Relaxed crystal structures

Y2MgAl (Fm-3m), relaxed in r2SCAN:
{"group": "Fm-3m", "cell": {"a": 7.369}, "sites": [["Al", "4a", 0, 0, 0], ["Mg", "4b", 0.5, 0.5, 0.5], ["Y", "8c", 0.25, 0.25, 0.25]]}

Y9Al (Cmmm), relaxed in r2SCAN:
{"group": "Cmmm", "cell": {"a": 5.59, "b": 30.471, "c": 3.697}, "sites": [["Y", "2a", 0, 0, 0], ["Al", "2c", 0.5, 0, 0.5], ["Y", "4i", 0, 0.4201, 0], ["Y", "4j", 0, 0.1096, 0.5], ["Y", "4j", 0, 0.3181, 0.5], ["Y", "4i", 0, 0.2144, 0]]}

Y3Al (Cmcm), relaxed in r2SCAN:
{"group": "Cmcm", "cell": {"a": 3.775, "b": 27.248, "c": 4.541}, "sites": [["Y", "4c", 0, 0.0668, 0.25], ["Y", "4c", 0, 0.3533, 0.25], ["Y", "4c", 0, 0.2166, 0.25], ["Al", "4c", 0, 0.4723, 0.25]]}
